Relaxed crystal structures

Sr2ZnMoO6 (P21/c), relaxed in r2SCAN:
{"group": "P2_1/n", "cell": {"a": 5.616, "b": 5.595, "c": 7.907, "beta": 90.06}, "sites": [["Sr", "4e", 0.9972, 0.5174, 0.2495], ["Zn", "2a", 0, 0, 0], ["Mo", "2d", 0, 0, 0.5], ["O", "4e", 0.0525, 0.9939, 0.2608], ["O", "4e", 0.7154, 0.763, 0.0274], ["O", "4e", 0.239, 0.7172, 0.973]]}
